Relaxed structures: Co7Al12

In Co7Al12, one Al atom in 24 (site 4 of 6) was replaced by Zn, Ga or Ge. All runs used one cell of 38 atoms, in which the atoms and the lattice relaxed.

Co7Al12 (P-1), relaxed in r2SCAN:
{"group": "P-1", "cell": {"a": 4.671, "b": 6.29, "c": 8.64, "alpha": 88.3, "beta": 74.35, "gamma": 83.35}, "sites": [["Al", "2i", 0.1186, 0.1905, 0.4919], ["Al", "2i", 0.1824, 0.2953, 0.8231], ["Al", "2i", 0.2551, 0.8624, 0.7031], ["Al", "2i", 0.2967, 0.5341, 0.308], ["Al", "2i", 0.338, 0.6643, 0.9684], ["Al", "2i", 0.34, 0.9983, 0.1655], ["Co", "1a", 0, 0, 0], ["Co", "2i", 0.121, 0.3549, 0.1126], ["Co", "2i", 0.2378, 0.5259, 0.5915], ["Co", "2i", 0.4351, 0.8528, 0.4064]]}

Co7Al12 (P-1), relaxed in PBEsol:
{"group": "P-1", "cell": {"a": 4.673, "b": 6.286, "c": 8.645, "alpha": 88.28, "beta": 74.39, "gamma": 83.42}, "sites": [["Al", "2i", 0.1175, 0.1908, 0.4934], ["Al", "2i", 0.1836, 0.2953, 0.8237], ["Al", "2i", 0.2566, 0.8616, 0.7029], ["Al", "2i", 0.2955, 0.5331, 0.3087], ["Al", "2i", 0.3363, 0.9992, 0.1666], ["Al", "2i", 0.3384, 0.6647, 0.9686], ["Co", "1a", 0, 0, 0], ["Co", "2i", 0.12, 0.3551, 0.1129], ["Co", "2i", 0.2384, 0.5255, 0.5921], ["Co", "2i", 0.4346, 0.8532, 0.4064]]}

Zn substituting for Al (site 4 of 6) in Co7Al12 (P-1), 1 in 24, spin-polarized, relaxed in r2SCAN:
38
Lattice="-3.9672 6.2607 -0.0114 5.4129 6.2645 0.0405 2.3275 0.0074 -8.3095" pbc="T T T"
Co 3.058 6.265 -8.289
Co 7.706 6.259 -8.254
Al 1.041 2.1 -8.06
Al 1.765 8.363 -8.031
Co 3.359 2.213 -7.394
Co 4.112 8.502 -7.343
Al 0.344 6.276 -6.944
Al 5.044 6.282 -6.905
Al 2.395 4.415 -6.832
Al 3.08 10.666 -6.819
Al 1.949 0.871 -5.834
Al 0.096 3.402 -5.802
Al 2.675 7.144 -5.813
Zn 0.798 9.652 -5.843
Co 1.262 5.371 -4.949
Co 2.008 11.594 -4.865
Co 2.486 3.009 -4.823
Co 3.257 9.307 -4.811
Al 0.239 7.476 -4.263
Al 4.908 7.448 -4.197
Al -1.091 5.1 -4.058
Al 3.562 5.085 -4.07
Co 0.534 3.258 -3.465
Co 1.274 9.575 -3.452
Co -2.169 7.161 -3.379
Co 2.526 7.17 -3.347
Al 2.953 2.877 -2.498
Al 1.13 5.385 -2.472
Al 3.669 9.143 -2.478
Al 1.819 11.682 -2.401
Al 0.66 1.833 -1.465
Al 1.381 8.102 -1.453
Al -1.243 6.257 -1.377
Al 3.412 6.251 -1.336
Co -0.347 4.028 -0.939
Co 0.376 10.274 -0.915
Al 1.994 4.157 -0.231
Al 2.717 10.433 -0.214

Zn substituting for Al (site 4 of 6) in Co7Al12 (P-1), 1 in 24, spin-polarized, relaxed in PBEsol:
38
Lattice="-3.9535 6.2403 -0.0013 5.4001 6.2479 0.035 2.3346 0.0037 -8.3007" pbc="T T T"
Co 3.055 6.248 -8.276
Co 7.716 6.239 -8.261
Al 1.059 2.093 -8.037
Al 1.779 8.344 -8.001
Co 3.384 2.183 -7.362
Co 4.131 8.46 -7.325
Al 0.352 6.225 -6.922
Al 5.023 6.238 -6.884
Al 2.412 4.391 -6.821
Al 3.08 10.621 -6.802
Al 1.935 0.847 -5.835
Al 2.663 7.113 -5.809
Zn 0.849 9.614 -5.775
Al 0.128 3.352 -5.745
Co 2.463 2.959 -4.903
Co 1.269 5.329 -4.915
Co 5.962 5.341 -4.866
Co 3.246 9.221 -4.854
Al 0.253 7.483 -4.268
Al 4.909 7.441 -4.179
Al 3.577 5.038 -4.097
Al -1.104 5.066 -4.071
Co 0.556 3.286 -3.38
Co -2.15 7.167 -3.372
Co 2.529 7.165 -3.356
Co 1.314 9.538 -3.37
Al 2.936 2.906 -2.553
Al 1.128 5.395 -2.455
Al 3.652 9.147 -2.51
Al 1.843 11.641 -2.42
Al 0.664 1.844 -1.453
Al 3.424 6.246 -1.35
Al -1.239 6.255 -1.371
Al 1.376 8.087 -1.442
Co -0.363 4.033 -0.935
Co 0.361 10.263 -0.917
Al 1.983 4.142 -0.244
Al 2.7 10.393 -0.22

Ga substituting for Al (site 4 of 6) in Co7Al12 (P-1), 1 in 24, relaxed in r2SCAN:
38
Lattice="-3.9497 6.2472 -0.0057 5.3913 6.2526 0.0099 2.3499 0.0206 -8.3153" pbc="T T T"
Co 3.071 6.271 -8.309
Co 7.733 6.275 -8.299
Al 1.088 2.123 -8.052
Al 1.807 8.372 -8.042
Co 3.429 2.232 -7.375
Co 4.152 8.491 -7.377
Al 0.371 6.253 -6.944
Al 5.053 6.271 -6.947
Al 2.412 4.421 -6.847
Al 3.124 10.661 -6.843
Al 1.948 0.868 -5.844
Al 0.159 3.355 -5.759
Al 2.686 7.109 -5.846
Ga 0.88 9.603 -5.753
Co 2.511 2.974 -4.918
Co 1.271 5.345 -4.939
Co 5.939 5.346 -4.927
Co 3.255 9.222 -4.909
Al 0.239 7.455 -4.235
Al 4.906 7.451 -4.216
Al -1.113 5.067 -4.091
Al 3.555 5.067 -4.076
Co 0.544 3.295 -3.398
Co -2.148 7.173 -3.383
Co 2.523 7.179 -3.376
Co 1.274 9.548 -3.388
Al 2.91 2.914 -2.558
Al 3.629 9.167 -2.55
Al 1.122 5.399 -2.47
Al 1.845 11.649 -2.462
Al 0.656 1.849 -1.468
Al 1.372 8.098 -1.469
Al -1.247 6.265 -1.377
Al 3.421 6.267 -1.373
Co -0.362 4.036 -0.939
Co 0.358 10.283 -0.937
Al 1.984 4.155 -0.266
Al 2.703 10.406 -0.256

Ga substituting for Al (site 4 of 6) in Co7Al12 (P-1), 1 in 24, relaxed in PBEsol:
38
Lattice="-3.9556 6.2452 -0.0024 5.3903 6.2448 0.0104 2.3536 0.0163 -8.321" pbc="T T T"
Co 3.071 6.262 -8.313
Co 7.736 6.263 -8.304
Al 1.088 2.115 -8.057
Al 1.803 8.359 -8.048
Co 3.429 2.227 -7.374
Co 4.147 8.48 -7.377
Al 2.408 4.416 -6.854
Al 0.356 6.25 -6.938
Al 5.037 6.264 -6.939
Al 3.113 10.649 -6.85
Al 1.943 0.868 -5.848
Al 0.155 3.344 -5.755
Al 2.674 7.11 -5.846
Ga 0.874 9.587 -5.746
Co 2.509 2.97 -4.926
Co 1.268 5.34 -4.939
Co 5.937 5.338 -4.93
Co 3.248 9.215 -4.915
Al 4.903 7.443 -4.206
Al 0.235 7.451 -4.226
Al -1.114 5.062 -4.105
Al 3.557 5.058 -4.095
Co 0.547 3.289 -3.394
Co -2.151 7.166 -3.383
Co 2.523 7.169 -3.377
Co 1.272 9.536 -3.382
Al 2.914 2.916 -2.567
Al 3.631 9.164 -2.556
Al 1.127 5.389 -2.471
Al 1.846 11.633 -2.462
Al 0.663 1.847 -1.462
Al 1.376 8.09 -1.462
Al -1.238 6.254 -1.385
Al 3.433 6.255 -1.381
Co -0.359 4.031 -0.939
Co 0.356 10.273 -0.937
Al 1.985 4.153 -0.262
Al 2.7 10.399 -0.251

Ge substituting for Al (site 4 of 6) in Co7Al12 (P-1), 1 in 24, relaxed in r2SCAN:
38
Lattice="-3.9516 6.2551 -0.0065 5.3755 6.2489 -0.0146 2.3674 0.032 -8.3289" pbc="T T T"
Co 2.364 0.048 -8.315
Co 3.082 6.286 -8.335
Al 1.118 2.146 -8.061
Al 1.826 8.391 -8.073
Co 3.474 2.272 -7.37
Co 4.16 8.513 -7.418
Al 0.376 6.275 -6.96
Al 5.068 6.303 -7.002
Al 2.408 4.445 -6.872
Al 3.142 10.684 -6.885
Al 1.957 0.879 -5.852
Al 2.705 7.1 -5.879
Al 0.181 3.351 -5.763
Ge 0.9 9.594 -5.732
Co 5.902 5.335 -4.984
Co 1.267 5.358 -4.961
Co 3.239 9.223 -4.959
Co 2.553 2.984 -4.939
Al 0.226 7.44 -4.218
Al 4.893 7.451 -4.238
Al -1.122 5.067 -4.113
Al 3.532 5.078 -4.081
Co 0.534 3.296 -3.408
Co -2.151 7.172 -3.393
Co 2.515 7.18 -3.396
Co 1.238 9.553 -3.412
Al 2.887 2.922 -2.572
Al 3.607 9.178 -2.587
Al 1.117 5.396 -2.485
Al 1.836 11.647 -2.493
Al 0.655 1.851 -1.471
Al 1.366 8.102 -1.489
Al -1.246 6.264 -1.39
Al 3.422 6.275 -1.401
Co 0.348 10.29 -0.952
Co -0.361 4.036 -0.941
Al 1.982 4.165 -0.286
Al 2.694 10.411 -0.283

Ge substituting for Al (site 4 of 6) in Co7Al12 (P-1), 1 in 24, relaxed in PBEsol:
38
Lattice="-3.958 6.2557 -0.0024 5.3728 6.2423 -0.0131 2.3706 0.0262 -8.3347" pbc="T T T"
Co 2.368 0.043 -8.32
Co 3.079 6.278 -8.339
Al 1.116 2.138 -8.065
Al 1.821 8.379 -8.079
Co 3.474 2.266 -7.368
Co 4.153 8.504 -7.417
Al 0.361 6.273 -6.953
Al 5.048 6.296 -6.992
Al 2.405 4.441 -6.877
Al 3.128 10.674 -6.892
Al 1.952 0.879 -5.854
Al 2.689 7.105 -5.876
Al 0.176 3.343 -5.758
Ge 0.89 9.583 -5.725
Co 5.9 5.328 -4.987
Co 1.263 5.355 -4.961
Co 3.232 9.218 -4.963
Co 2.551 2.98 -4.945
Al 0.221 7.437 -4.208
Al 4.889 7.445 -4.228
Al -1.124 5.062 -4.127
Al 3.533 5.072 -4.1
Co 0.536 3.291 -3.404
Co -2.155 7.166 -3.391
Co 2.513 7.171 -3.394
Co 1.232 9.543 -3.407
Al 2.891 2.921 -2.58
Al 3.607 9.176 -2.593
Al 1.119 5.387 -2.485
Al 1.832 11.635 -2.493
Al 0.661 1.848 -1.466
Al 1.369 8.097 -1.481
Al -1.24 6.254 -1.396
Al 3.432 6.262 -1.406
Co 0.345 10.284 -0.952
Co -0.358 4.031 -0.94
Al 1.983 4.164 -0.28
Al 2.689 10.407 -0.278
